Relaxed structures: F-43m CdTe(111)B on P-3m1 CaMg2Sb2(0001)

4 cells of CdTe(111)B on 4 of CaMg2Sb2(0001), with [10-1] along [11-20]; the film is strained by +0.8% and +0.8% in the plane and −0.6% along its normal. The learned potential PET-MAD placed the film on the substrate, for up to three pairs of terminations. DFT then relaxed up to 6 Å on each side of the interface, with the rest of the substrate held and the rest of the film rigid, and the same atoms of each slab alone.

The interface (12 Ca, 24 Cd, 24 Mg, 24 Sb and 24 Te atoms), relaxed in r2SCAN+rVV10:
108
Lattice="9.3036 0 0 -4.6518 8.0572 0 0 0 56" pbc="T T F"
Mg 2.323 1.347 6.981
Mg 6.975 1.347 6.981
Mg -0.003 5.376 6.981
Mg 4.649 5.376 6.981
Sb -0.001 2.689 7.575
Sb 4.651 2.689 7.575
Sb -2.327 6.717 7.575
Sb 2.325 6.717 7.575
Ca 0.004 0.002 9.531
Ca 4.655 0.002 9.531
Ca -2.322 4.031 9.531
Ca 2.33 4.031 9.531
Sb 2.326 1.343 11.358
Sb 6.978 1.343 11.358
Sb 0 5.371 11.358
Sb 4.652 5.371 11.358
Mg 0 2.686 12.285
Mg 4.652 2.686 12.285
Mg -2.326 6.714 12.285
Mg 2.326 6.714 12.285
Mg 2.326 1.343 14.264
Mg 6.978 1.343 14.264
Mg 0 5.371 14.264
Mg 4.652 5.371 14.264
Sb 0 2.686 15.191
Sb 4.652 2.686 15.191
Sb -2.326 6.714 15.191
Sb 2.326 6.714 15.191
Ca 0 0 17.043
Ca 4.652 0 17.043
Ca -2.326 4.029 17.043
Ca 2.326 4.029 17.043
Sb 2.326 1.343 18.896
Sb 6.978 1.343 18.896
Sb 0 5.371 18.896
Sb 4.652 5.371 18.896
Mg 0 2.686 19.823
Mg 4.652 2.686 19.823
Mg -2.326 6.714 19.823
Mg 2.326 6.714 19.823
Mg 2.326 1.343 21.802
Mg 6.978 1.343 21.802
Mg 0 5.371 21.802
Mg 4.652 5.371 21.802
Sb 4.651 2.691 22.712
Sb -2.331 6.712 22.712
Sb 2.33 6.712 22.712
Sb 0 2.686 22.776
Ca 4.652 -0.001 24.451
Ca 2.336 4.035 24.576
Ca 6.967 4.035 24.579
Ca 4.651 8.045 24.576
Sb 4.65 5.373 26.251
Sb 2.356 1.325 26.514
Sb 6.941 1.324 26.501
Sb -0.001 5.412 26.502
Mg 4.651 2.916 27.437
Mg -2.524 6.598 27.435
Mg 2.523 6.601 27.436
Mg -0.006 2.688 27.548
Cd 4.65 0.002 27.769
Te -0.011 2.692 30.331
Te 4.64 2.696 30.27
Te -2.346 6.716 30.269
Te 2.313 6.719 30.27
Cd 2.311 1.349 31.201
Cd 6.966 1.353 31.203
Cd -0.021 5.378 31.203
Cd 4.632 5.378 31.225
Te 2.323 1.344 34.031
Te 6.97 1.344 34.032
Te -0.005 5.377 34.032
Te 4.646 5.375 34.042
Cd 4.645 0.004 34.93
Cd 9.296 0.004 34.93
Cd 2.319 4.032 34.93
Cd 6.971 4.032 34.93
Te 4.644 0.005 37.763
Te 9.296 0.005 37.763
Te 2.319 4.034 37.763
Te 6.97 4.034 37.763
Cd -0.007 2.689 38.677
Cd 4.645 2.689 38.677
Cd -2.333 6.718 38.677
Cd 2.319 6.718 38.677
Te -0.007 2.691 41.511
Te 4.644 2.691 41.511
Te -2.333 6.72 41.511
Te 2.318 6.72 41.511
Cd 2.319 1.347 42.424
Cd 6.971 1.347 42.424
Cd -0.007 5.375 42.424
Cd 4.645 5.375 42.424
Te 2.318 1.348 45.258
Te 6.97 1.348 45.258
Te -0.007 5.377 45.258
Te 4.644 5.377 45.258
Cd 9.297 0.006 46.149
Cd 4.644 0.021 46.198
Cd 2.333 4.027 46.203
Cd 6.959 4.028 46.198
Te 9.29 0.002 49
Te 4.635 0.279 49.026
Cd -0.013 2.9 49.039
Te 2.552 3.894 49.031
Te 6.721 3.89 49.027
Cd -2.155 6.606 49.044
Cd 2.129 6.613 49.04

The strained slab of F-43m CdTe(111)B alone (24 Cd and 24 Te atoms), relaxed in r2SCAN+rVV10:
48
Lattice="9.3036 0 0 -4.6518 8.0572 0 0 0 33.6" pbc="T T F"
Cd 4.618 0.022 6.896
Te -0.005 2.696 7.677
Te 4.644 2.618 7.915
Te -2.271 6.762 7.912
Te 2.23 6.776 7.893
Cd 4.615 5.395 8.695
Cd 2.145 1.451 8.93
Cd 7.136 1.46 8.925
Cd -0.019 5.188 8.924
Te 4.648 5.377 11.549
Te 2.319 1.349 11.73
Te 6.977 1.349 11.726
Te -0.003 5.374 11.726
Cd 4.647 0.006 12.585
Cd 9.298 0.006 12.585
Cd 2.321 4.034 12.585
Cd 6.972 4.034 12.585
Te 4.646 0.007 15.418
Te 9.298 0.007 15.418
Te 2.32 4.036 15.418
Te 6.972 4.036 15.418
Cd -0.005 2.692 16.332
Cd 4.647 2.692 16.332
Cd -2.331 6.72 16.332
Cd 2.321 6.72 16.332
Te -0.006 2.693 19.165
Te 4.646 2.693 19.165
Te -2.331 6.722 19.165
Te 2.32 6.722 19.165
Cd 2.321 1.349 20.079
Cd 6.972 1.349 20.079
Cd -0.005 5.377 20.079
Cd 4.647 5.377 20.079
Te 2.32 1.35 22.913
Te 6.972 1.35 22.913
Te -0.005 5.379 22.913
Te 4.646 5.379 22.913
Cd -0.005 0.008 23.804
Cd 4.646 0.023 23.853
Cd 2.334 4.029 23.858
Cd 6.961 4.03 23.853
Te 9.292 0.004 26.655
Te 4.637 0.281 26.681
Cd -0.011 2.902 26.694
Te 2.554 3.896 26.686
Te 6.723 3.893 26.682
Cd -2.154 6.608 26.699
Cd 2.131 6.615 26.695

The interface (12 Ca, 24 Cd, 24 Mg, 24 Sb and 24 Te atoms), relaxed in r2SCAN+rVV10:
108
Lattice="9.3036 0 0 -4.6518 8.0572 0 0 0 60.48" pbc="T T F"
Mg 2.323 1.347 7.77
Mg 6.975 1.347 7.77
Mg -0.003 5.376 7.77
Mg 4.649 5.376 7.77
Sb -0.001 2.689 8.364
Sb 4.651 2.689 8.364
Sb -2.327 6.717 8.364
Sb 2.325 6.717 8.364
Ca 0.004 0.002 10.321
Ca 4.655 0.002 10.321
Ca -2.322 4.031 10.321
Ca 2.33 4.031 10.321
Sb 2.326 1.343 12.147
Sb 6.978 1.343 12.147
Sb 0 5.371 12.147
Sb 4.652 5.371 12.147
Mg 0 2.686 13.075
Mg 4.652 2.686 13.075
Mg -2.326 6.714 13.075
Mg 2.326 6.714 13.075
Mg 2.326 1.343 15.053
Mg 6.978 1.343 15.053
Mg 0 5.371 15.053
Mg 4.652 5.371 15.053
Sb 0 2.686 15.98
Sb 4.652 2.686 15.98
Sb -2.326 6.714 15.98
Sb 2.326 6.714 15.98
Ca 0 0 17.833
Ca 4.652 0 17.833
Ca -2.326 4.029 17.833
Ca 2.326 4.029 17.833
Sb 2.326 1.343 19.685
Sb 6.978 1.343 19.685
Sb 0 5.371 19.685
Sb 4.652 5.371 19.685
Mg 0 2.686 20.613
Mg 4.652 2.686 20.613
Mg -2.326 6.714 20.613
Mg 2.326 6.714 20.613
Mg 2.326 1.343 22.591
Mg 6.978 1.343 22.591
Mg 0 5.371 22.591
Mg 4.652 5.371 22.591
Sb 0.004 2.688 23.508
Sb 4.648 2.687 23.507
Sb -2.326 6.713 23.509
Sb 2.325 6.709 23.508
Ca 4.663 0.004 25.366
Ca 9.294 0.004 25.366
Ca 2.329 4.025 25.387
Ca 6.978 4.013 25.367
Sb 6.977 1.339 27.201
Sb 2.326 1.342 27.267
Sb 0.003 5.366 27.272
Sb 4.65 5.366 27.268
Mg -2.326 6.711 27.863
Mg -0.023 2.667 28
Mg 4.676 2.668 28.005
Mg 2.328 6.738 28
Te 0.058 2.728 30.93
Te 4.574 2.724 30.94
Te 2.312 6.63 30.93
Cd 5.034 0.22 32.036
Cd 8.898 0.226 32.031
Cd 6.971 3.573 32.04
Cd 2.314 4.026 32.056
Te 6.974 4.03 34.822
Te -0.02 8.033 34.817
Te 4.665 8.031 34.813
Te 2.321 4.013 34.865
Cd 2.324 1.337 35.754
Cd 6.978 1.323 35.755
Cd 0.01 5.349 35.755
Cd 4.64 5.348 35.754
Te 2.318 1.328 38.578
Te 6.97 1.328 38.578
Te -0.008 5.356 38.578
Te 4.644 5.356 38.578
Cd -0.009 2.67 39.492
Cd 4.643 2.67 39.492
Cd -2.335 6.698 39.492
Cd 2.317 6.698 39.492
Te -0.008 2.671 42.325
Te 4.644 2.671 42.325
Te -2.334 6.699 42.325
Te 2.318 6.699 42.325
Cd 2.317 4.013 43.239
Cd 6.968 4.013 43.239
Cd -0.009 8.041 43.239
Cd 4.643 8.041 43.239
Te 2.318 4.014 46.073
Te 6.97 4.014 46.073
Te -0.008 8.042 46.073
Te 4.644 8.042 46.073
Cd 2.317 1.327 46.986
Cd 6.968 1.327 46.986
Cd -0.009 5.356 46.986
Cd 4.642 5.356 46.986
Te 2.307 1.314 49.762
Te 6.982 1.324 49.763
Te 4.641 5.366 49.759
Cd 4.641 2.667 49.938
Te -0.013 5.357 50.387
Cd -0.003 2.443 51.031
Cd -2.539 6.808 51.043
Cd 2.518 6.814 51.03
Te 4.645 8.037 52.711

The strained slab of F-43m CdTe(111)B alone (24 Cd and 24 Te atoms), relaxed in r2SCAN+rVV10:
48
Lattice="9.3036 0 0 -4.6518 8.0572 0 0 0 35.84" pbc="T T F"
Te 0.089 2.685 7.009
Te 4.604 2.69 7.01
Te 2.352 6.605 7.01
Cd 5.215 0.276 8.21
Cd 8.788 0.276 8.218
Cd 7 3.368 8.208
Cd 2.348 3.994 8.18
Te -2.312 4.005 10.957
Te 2.338 3.989 10.998
Te -0.002 8.008 10.955
Te 4.679 8.008 10.965
Cd 2.343 1.322 11.877
Cd 6.99 1.301 11.889
Cd 0.032 5.321 11.878
Cd 4.651 5.316 11.876
Te 2.33 1.294 14.706
Te 6.982 1.294 14.706
Te 0.004 5.323 14.706
Te 4.656 5.323 14.706
Cd 0.003 2.636 15.619
Cd 4.655 2.636 15.619
Cd -2.323 6.664 15.619
Cd 2.329 6.664 15.619
Te 0.004 2.637 18.453
Te 4.656 2.637 18.453
Te -2.322 6.665 18.453
Te 2.33 6.665 18.453
Cd 2.329 3.979 19.367
Cd 6.981 3.979 19.367
Cd 0.003 8.007 19.367
Cd 4.655 8.007 19.367
Te 2.33 3.98 22.2
Te 6.982 3.98 22.2
Te 0.004 8.008 22.2
Te 4.656 8.008 22.2
Cd 2.329 1.293 23.114
Cd 6.981 1.293 23.114
Cd 0.003 5.322 23.114
Cd 4.655 5.322 23.114
Te 2.319 1.28 25.89
Te 6.994 1.29 25.891
Te 4.653 5.332 25.886
Cd 4.653 2.634 26.065
Te -0.001 5.324 26.514
Cd 0.01 2.409 27.158
Cd -2.526 6.774 27.171
Cd 2.53 6.78 27.158
Te 4.657 8.003 28.838
